Relaxed structures: P-4m2 InGaSb2(100) [zincblende (110)] on Fm-3m BaTe(100)

5 cells of InGaSb2(100) on 6 of BaTe(100), with [02-1] along [01-3]; the film is strained by +4.3% and −0.1% in the plane and −1.7% along its normal. The learned potential PET-MAD placed the film on the substrate, for up to three pairs of terminations. DFT then relaxed up to 6 Å on each side of the interface, with the rest of the substrate held and the rest of the film rigid, and the same atoms of each slab alone.

The interface (36 Ba, 25 Ga, 25 In, 50 Sb and 36 Te atoms), relaxed in r2SCAN+rVV10:
172
Lattice="4.9642 9.9285 0 -9.9285 9.9285 0 0 0 53.76" pbc="T T F"
Te -4.959 4.969 6.609
Te 0.005 4.969 6.609
Te -9.924 9.933 6.609
Te -4.959 9.933 6.609
Te 0.005 9.933 6.609
Te -4.959 14.898 6.609
Ba -2.476 2.485 6.688
Ba -7.44 7.449 6.688
Ba -2.476 7.449 6.688
Ba 2.488 7.449 6.688
Ba -7.44 12.414 6.688
Ba -2.476 12.414 6.688
Te -2.478 2.489 10.11
Ba -4.958 4.97 10.089
Ba 0.006 4.97 10.089
Te -7.442 7.453 10.11
Te -2.478 7.453 10.11
Te 2.486 7.453 10.11
Ba -9.922 9.934 10.089
Ba -4.958 9.934 10.089
Ba 0.006 9.934 10.089
Te -7.442 12.417 10.11
Te -2.478 12.417 10.11
Ba -4.958 14.898 10.089
Te 0 0 13.611
Ba -2.482 2.482 13.611
Te -4.964 4.964 13.611
Te 0 4.964 13.611
Ba -7.446 7.446 13.611
Ba -2.482 7.446 13.611
Ba 2.482 7.446 13.611
Te -4.964 9.928 13.611
Te 0 9.929 13.611
Ba -7.446 12.411 13.611
Ba -2.482 12.411 13.611
Te -4.964 14.893 13.611
Ba 0 0 17.122
Te -2.482 2.482 17.122
Ba -4.964 4.964 17.122
Ba 0 4.964 17.122
Te -7.446 7.446 17.122
Te -2.482 7.446 17.122
Te 2.482 7.446 17.122
Ba -4.964 9.928 17.122
Ba 0 9.929 17.122
Te -7.446 12.411 17.122
Te -2.482 12.411 17.122
Ba -4.964 14.893 17.122
Te -4.909 4.948 20.563
Te 0.032 4.939 20.567
Ba 2.483 12.347 20.577
Ba -2.516 12.441 20.587
Ba -2.473 17.335 20.569
Ba -2.461 7.425 20.672
Ba 2.422 7.509 20.652
Te -9.883 9.899 20.666
Te -4.938 9.899 20.668
Te -0.084 9.946 20.738
Ba -7.404 12.372 20.676
Te -5.064 14.928 20.656
Te -2.286 2.344 23.912
Te -2.602 12.636 23.945
Te -2.417 17.244 23.904
Ba 0.041 4.817 23.985
Ba 0.025 14.787 23.993
Te 2.132 7.636 24.165
Ba -4.912 9.806 24.205
Ba -4.996 15.054 24.19
Ba -4.884 19.716 24.182
Te -2.485 7.266 24.546
Ba -0.127 10.256 24.462
Te -7.261 12.375 24.564
Sb -3.154 11.039 27.144
Sb 0.879 13.171 27.065
In -2.716 5.819 27.202
Sb -6.944 9.172 27.212
Sb -0.02 5.068 27.329
In 1.427 7.457 27.268
In -5.954 11.783 27.343
Sb -5.742 17.018 27.252
In -1.828 13.423 27.66
In -4.595 19.431 28.004
Sb 0.263 9.441 29.111
Sb -3.664 7.417 29.345
Ga 1.471 11.861 29.331
Sb -0.78 1.615 29.437
Ga -6.306 7.862 29.43
Ga -2.468 9.815 29.379
Sb -6.643 13.492 29.449
Sb -2.681 15.432 29.421
Ga 0.632 3.924 29.571
Ga -5.311 15.828 29.561
In 1.047 7.933 31.461
In -2.889 5.83 31.562
Sb -7.042 9.225 31.614
Sb -3.044 11.193 31.607
In -5.818 11.789 31.577
Sb 0.902 13.177 31.601
In -1.859 13.776 31.59
In -4.863 19.752 31.589
Sb -0.105 5.329 31.679
Sb -6.108 17.213 31.665
Sb -0.689 1.484 33.78
Ga 0.609 3.853 33.78
Sb -3.667 7.441 33.78
Ga -6.341 7.824 33.78
Sb 0.304 9.427 33.78
Ga -2.37 9.81 33.78
Ga 1.602 11.796 33.78
Sb -6.646 13.398 33.78
Sb -2.675 15.384 33.78
Ga -5.348 15.767 33.78
Sb -0.09 5.251 35.965
In -2.865 5.835 35.965
In 1.106 7.821 35.965
Sb -7.039 9.222 35.965
Sb -3.068 11.208 35.965
In -5.844 11.792 35.965
Sb 0.903 13.193 35.965
In -1.872 13.778 35.965
Sb -6.047 17.165 35.965
In -4.851 19.735 35.965
Sb -0.689 1.484 38.151
Ga 0.609 3.853 38.151
Sb -3.667 7.441 38.151
Ga -6.341 7.824 38.151
Sb 0.304 9.427 38.151
Ga -2.37 9.81 38.151
Ga 1.602 11.796 38.151
Sb -6.646 13.398 38.151
Sb -2.675 15.384 38.151
Ga -5.348 15.767 38.151
Sb -0.09 5.251 40.335
In -2.865 5.835 40.336
In 1.106 7.821 40.336
Sb -7.039 9.222 40.335
Sb -3.068 11.208 40.335
In -5.844 11.792 40.336
Sb 0.903 13.193 40.335
In -1.872 13.778 40.336
Sb -6.047 17.165 40.335
In -4.851 19.735 40.336
Sb -0.689 1.484 42.521
Ga 0.609 3.853 42.521
Sb -3.667 7.441 42.521
Ga -6.341 7.824 42.521
Sb 0.304 9.427 42.521
Ga -2.37 9.81 42.521
Ga 1.602 11.796 42.521
Sb -6.646 13.398 42.521
Sb -2.675 15.384 42.521
Ga -5.348 15.767 42.521
Sb -0.114 5.307 44.656
Sb -7.064 9.278 44.656
Sb -3.093 11.264 44.656
Sb 0.878 13.25 44.656
Sb -6.072 17.221 44.656
In -2.894 5.903 44.806
In 1.077 7.888 44.806
In -9.844 9.874 44.806
In -5.873 11.86 44.806
In -1.901 13.845 44.806
Ga 0.801 3.465 46.305
Ga -6.149 7.436 46.305
Ga -2.177 9.422 46.305
Ga 1.794 11.408 46.305
Ga -5.156 15.379 46.305
Sb -0.643 1.391 47.16
Sb -3.622 7.348 47.16
Sb 0.349 9.334 47.16
Sb -6.601 13.305 47.16
Sb -2.629 15.291 47.16

The strained slab of P-4m2 InGaSb2(100) [zincblende (110)] alone (25 Ga, 25 In and 50 Sb atoms), relaxed in r2SCAN+rVV10:
100
Lattice="4.9642 9.9285 0 -9.9285 9.9285 0 0 0 33.6" pbc="T T F"
Sb -0.008 5.07 6.75
Sb -6.958 9.04 6.749
Sb -2.987 11.025 6.747
Sb 0.983 13.011 6.748
Sb -5.965 16.983 6.747
In -2.663 5.412 7.505
In 1.308 7.399 7.505
In -5.641 11.37 7.505
In -1.67 13.355 7.504
In -4.648 19.314 7.506
Sb -0.704 1.508 9.098
Ga 0.597 3.87 9.059
Sb -3.682 7.466 9.096
Ga -6.352 7.841 9.06
Sb 0.289 9.453 9.097
Ga -2.381 9.827 9.059
Ga 1.591 11.813 9.059
Sb -6.662 13.423 9.097
Sb -2.689 15.409 9.096
Ga -5.359 15.784 9.058
Sb -0.084 5.23 11.291
In -2.866 5.828 11.289
In 1.105 7.815 11.289
Sb -7.033 9.203 11.291
Sb -3.062 11.187 11.291
In -5.844 11.786 11.29
Sb 0.908 13.172 11.29
In -1.873 13.772 11.29
Sb -6.041 17.143 11.29
In -4.852 19.729 11.291
Sb -0.692 1.474 13.473
Ga 0.605 3.842 13.473
Sb -3.671 7.431 13.473
Ga -6.345 7.814 13.473
Sb 0.3 9.416 13.473
Ga -2.373 9.799 13.473
Ga 1.598 11.785 13.473
Sb -6.649 13.388 13.473
Sb -2.678 15.373 13.473
Ga -5.352 15.756 13.473
Sb -0.093 5.24 15.658
In -2.869 5.824 15.659
In 1.103 7.81 15.659
Sb -7.043 9.211 15.658
Sb -3.072 11.197 15.658
In -5.847 11.782 15.659
Sb 0.9 13.183 15.658
In -1.876 13.767 15.659
Sb -6.05 17.154 15.658
In -4.854 19.724 15.659
Sb -0.692 1.474 17.844
Ga 0.605 3.842 17.844
Sb -3.671 7.431 17.844
Ga -6.345 7.814 17.844
Sb 0.3 9.416 17.844
Ga -2.373 9.799 17.844
Ga 1.598 11.785 17.844
Sb -6.649 13.388 17.844
Sb -2.678 15.373 17.844
Ga -5.352 15.756 17.844
Sb -0.093 5.24 20.029
In -2.869 5.824 20.029
In 1.103 7.81 20.029
Sb -7.043 9.211 20.029
Sb -3.072 11.197 20.029
In -5.847 11.782 20.029
Sb 0.9 13.183 20.029
In -1.876 13.767 20.029
Sb -6.05 17.154 20.029
In -4.854 19.724 20.029
Sb -0.692 1.474 22.215
Ga 0.605 3.842 22.214
Sb -3.671 7.431 22.215
Ga -6.345 7.814 22.214
Sb 0.3 9.416 22.215
Ga -2.373 9.799 22.214
Ga 1.598 11.785 22.214
Sb -6.649 13.388 22.215
Sb -2.678 15.373 22.215
Ga -5.352 15.756 22.214
Sb -0.118 5.296 24.349
Sb -7.068 9.268 24.349
Sb -3.096 11.253 24.349
Sb 0.875 13.239 24.349
Sb -6.075 17.21 24.349
In -2.898 5.892 24.499
In 1.074 7.878 24.499
In -9.847 9.864 24.499
In -5.876 11.849 24.499
In -1.905 13.835 24.499
Ga 0.798 3.455 25.998
Ga -6.152 7.426 25.998
Ga -2.181 9.412 25.998
Ga 1.791 11.397 25.998
Ga -5.159 15.369 25.998
Sb -0.647 1.381 26.853
Sb -3.625 7.338 26.853
Sb 0.346 9.323 26.853
Sb -6.604 13.295 26.853
Sb -2.633 15.28 26.853

The interface (36 Ba, 25 Ga, 25 In, 50 Sb and 36 Te atoms), relaxed in r2SCAN+rVV10:
172
Lattice="4.9642 9.9285 0 -9.9285 9.9285 0 0 0 56" pbc="T T F"
Te -4.959 4.969 7.545
Te 0.005 4.969 7.545
Te -9.924 9.933 7.545
Te -4.959 9.933 7.545
Te 0.005 9.933 7.545
Te -4.959 14.898 7.545
Ba -2.476 2.485 7.624
Ba -7.44 7.449 7.624
Ba -2.476 7.449 7.624
Ba 2.488 7.449 7.624
Ba -7.44 12.414 7.624
Ba -2.476 12.414 7.624
Te -2.478 2.489 11.046
Ba -4.958 4.97 11.025
Ba 0.006 4.97 11.025
Te -7.442 7.453 11.046
Te -2.478 7.453 11.046
Te 2.486 7.453 11.046
Ba -9.922 9.934 11.025
Ba -4.958 9.934 11.025
Ba 0.006 9.934 11.025
Te -7.442 12.417 11.046
Te -2.478 12.417 11.046
Ba -4.958 14.898 11.025
Te 0 0 14.548
Ba -2.482 2.482 14.548
Te -4.964 4.964 14.548
Te 0 4.964 14.548
Ba -7.446 7.446 14.548
Ba -2.482 7.446 14.548
Ba 2.482 7.446 14.548
Te -4.964 9.928 14.548
Te 0 9.929 14.548
Ba -7.446 12.411 14.548
Ba -2.482 12.411 14.548
Te -4.964 14.893 14.548
Ba 0 0 18.058
Te -2.482 2.482 18.058
Ba -4.964 4.964 18.058
Ba 0 4.964 18.058
Te -7.446 7.446 18.058
Te -2.482 7.446 18.058
Te 2.482 7.446 18.058
Ba -4.964 9.928 18.058
Ba 0 9.929 18.058
Te -7.446 12.411 18.058
Te -2.482 12.411 18.058
Ba -4.964 14.893 18.058
Ba 2.464 7.47 21.505
Ba -7.455 12.419 21.511
Ba -2.49 12.431 21.549
Ba -2.471 2.482 21.596
Te -4.938 4.962 21.573
Ba -2.472 7.453 21.606
Te -9.879 9.948 21.558
Te -4.999 9.956 21.569
Te -0.019 9.952 21.574
Te -5.013 14.881 21.617
Ba -2.472 17.351 21.566
Te 0.022 4.946 21.652
Te 2.483 7.53 24.854
Te -7.371 7.397 25.002
Te -2.591 12.48 24.958
Ba -4.965 19.816 25.025
Te -2.438 2.443 25.066
Te -2.462 7.511 25.111
Ba -4.934 9.89 25.051
Ba -0.02 10.021 25.067
Ba 0.039 14.849 25.072
Ba -4.963 15.003 25.106
Ba -0.046 5.048 25.233
Te -7.548 12.429 25.97
Sb -8.935 9.002 28.343
Sb -0.825 12.942 28.348
Sb -1.916 5.053 28.402
Sb 1.986 6.968 28.405
Sb -4.811 10.926 28.43
Ga -7.482 11.339 28.528
Ga -3.386 13.037 29.109
Ga 3.45 9.071 29.191
Ga -4.42 5.096 29.255
Ga -0.501 7.111 29.289
In -3.186 17.447 30.645
In -1.105 3.524 30.672
In -0.144 11.52 30.75
Sb -8.281 12.82 30.684
In -7.183 15.414 30.727
In -4.15 9.51 30.76
Sb -4.37 14.865 30.783
Sb -5.362 6.949 30.863
Sb -1.386 8.971 30.914
Sb 2.6 10.914 30.876
Sb -1.933 5.091 32.931
Sb -8.883 9.071 32.931
Ga -7.628 11.476 32.937
Ga -4.614 5.493 33.011
Sb 2.037 7.087 32.971
Ga -0.636 7.469 33.023
Ga 3.338 9.454 33.017
Sb -4.954 11.08 32.975
Sb -0.977 13.067 32.972
Ga -3.651 13.448 32.985
In -1.155 3.517 35.165
Sb -5.33 6.904 35.164
Sb -1.358 8.89 35.164
In -4.134 9.474 35.165
Sb 2.613 10.876 35.164
In -0.162 11.46 35.165
Sb -8.308 12.861 35.164
Sb -4.337 14.847 35.164
In -7.112 15.431 35.165
In -3.141 17.417 35.165
Sb -1.958 5.123 37.35
Ga -4.631 5.506 37.35
Sb 2.014 7.109 37.35
Ga -0.66 7.492 37.35
Sb -8.908 9.095 37.35
Ga 3.312 9.478 37.35
Sb -4.936 11.081 37.35
Ga -7.61 11.463 37.35
Sb -0.965 13.066 37.35
Ga -3.639 13.449 37.35
In -1.155 3.517 39.536
Sb -5.33 6.904 39.535
Sb -1.358 8.89 39.535
In -4.134 9.474 39.536
Sb 2.613 10.876 39.535
In -0.162 11.46 39.536
Sb -8.308 12.861 39.535
Sb -4.337 14.847 39.535
In -7.112 15.431 39.536
In -3.141 17.417 39.536
Sb -1.958 5.123 41.721
Ga -4.631 5.506 41.721
Sb 2.014 7.109 41.721
Ga -0.66 7.492 41.721
Sb -8.908 9.095 41.721
Ga 3.312 9.478 41.721
Sb -4.936 11.081 41.721
Ga -7.61 11.463 41.721
Sb -0.965 13.066 41.721
Ga -3.639 13.449 41.721
In -1.155 3.517 43.906
Sb -5.33 6.904 43.905
Sb -1.358 8.89 43.905
In -4.134 9.474 43.906
Sb 2.613 10.876 43.905
In -0.162 11.46 43.906
Sb -8.308 12.861 43.905
Sb -4.337 14.847 43.905
In -7.112 15.431 43.906
In -3.141 17.417 43.906
Sb -1.972 5.158 46.101
Ga -4.642 5.535 46.136
Sb 1.999 7.144 46.101
Ga -0.671 7.521 46.136
Sb -8.922 9.129 46.101
Ga 3.3 9.507 46.136
Sb -4.951 11.115 46.101
Ga -7.621 11.493 46.136
Sb -0.98 13.101 46.101
Ga -3.65 13.478 46.136
In -0.954 3.108 47.697
In -3.933 9.065 47.697
In 0.039 11.05 47.697
In -6.911 15.022 47.697
In -2.94 17.008 47.697
Sb -5.248 6.731 48.452
Sb -1.277 8.716 48.452
Sb 2.695 10.702 48.452
Sb -8.226 12.688 48.452
Sb -4.255 14.674 48.452

The strained slab of P-4m2 InGaSb2(100) [zincblende (110)] alone (25 Ga, 25 In and 50 Sb atoms), relaxed in r2SCAN+rVV10:
100
Lattice="4.9642 9.9285 0 -9.9285 9.9285 0 0 0 33.6" pbc="T T F"
Sb -1.898 5.014 6.735
Sb 2.072 6.999 6.735
Sb -8.85 8.986 6.736
Sb -4.878 10.973 6.737
Sb -0.905 12.959 6.736
Ga -4.421 5.1 7.592
Ga -0.451 7.085 7.592
Ga 3.519 9.07 7.592
Ga -7.402 11.056 7.591
Ga -3.429 13.042 7.592
In -1.165 3.552 9.079
In -4.144 9.509 9.08
In -0.172 11.495 9.08
In -7.122 15.466 9.079
In -3.151 17.451 9.08
Sb -5.342 6.941 9.258
Sb -1.371 8.927 9.258
Sb 2.601 10.913 9.257
Sb -8.321 12.898 9.257
Sb -4.349 14.884 9.258
Sb -1.943 5.1 11.354
Ga -4.619 5.493 11.416
Sb 2.029 7.085 11.354
Ga -0.648 7.478 11.416
Sb -8.893 9.071 11.354
Ga 3.323 9.464 11.416
Sb -4.922 11.057 11.354
Ga -7.598 11.449 11.416
Sb -0.95 13.043 11.354
Ga -3.626 13.435 11.417
In -1.153 3.517 13.575
Sb -5.328 6.904 13.575
Sb -1.357 8.889 13.575
In -4.132 9.474 13.575
Sb 2.615 10.875 13.575
In -0.161 11.46 13.575
Sb -8.306 12.861 13.575
Sb -4.335 14.847 13.575
In -7.111 15.431 13.575
In -3.139 17.417 13.575
Sb -1.956 5.123 15.761
Ga -4.63 5.506 15.761
Sb 2.015 7.109 15.761
Ga -0.658 7.492 15.761
Sb -8.906 9.094 15.761
Ga 3.313 9.477 15.761
Sb -4.934 11.08 15.761
Ga -7.608 11.463 15.761
Sb -0.963 13.066 15.761
Ga -3.637 13.449 15.761
In -1.153 3.517 17.946
Sb -5.328 6.904 17.945
Sb -1.357 8.889 17.945
In -4.132 9.474 17.946
Sb 2.615 10.875 17.945
In -0.161 11.46 17.946
Sb -8.306 12.861 17.945
Sb -4.335 14.847 17.945
In -7.111 15.431 17.946
In -3.139 17.417 17.946
Sb -1.956 5.123 20.131
Ga -4.63 5.506 20.131
Sb 2.015 7.109 20.131
Ga -0.658 7.492 20.131
Sb -8.906 9.094 20.131
Ga 3.313 9.477 20.131
Sb -4.934 11.08 20.131
Ga -7.608 11.463 20.131
Sb -0.963 13.066 20.131
Ga -3.637 13.449 20.131
In -1.153 3.517 22.317
Sb -5.328 6.904 22.316
Sb -1.357 8.889 22.316
In -4.132 9.474 22.317
Sb 2.615 10.875 22.316
In -0.161 11.46 22.317
Sb -8.306 12.861 22.316
Sb -4.335 14.847 22.316
In -7.111 15.431 22.317
In -3.139 17.417 22.317
Sb -1.971 5.157 24.511
Ga -4.641 5.535 24.546
Sb 2.001 7.143 24.511
Ga -0.669 7.521 24.546
Sb -8.921 9.129 24.511
Ga 3.302 9.506 24.546
Sb -4.949 11.114 24.511
Ga -7.619 11.492 24.546
Sb -0.978 13.1 24.511
Ga -3.648 13.478 24.546
In -0.953 3.107 26.107
In -3.931 9.064 26.107
In 0.04 11.05 26.107
In -6.91 15.021 26.107
In -2.938 17.007 26.107
Sb -5.246 6.73 26.863
Sb -1.275 8.716 26.863
Sb 2.697 10.702 26.863
Sb -8.225 12.687 26.863
Sb -4.253 14.673 26.863
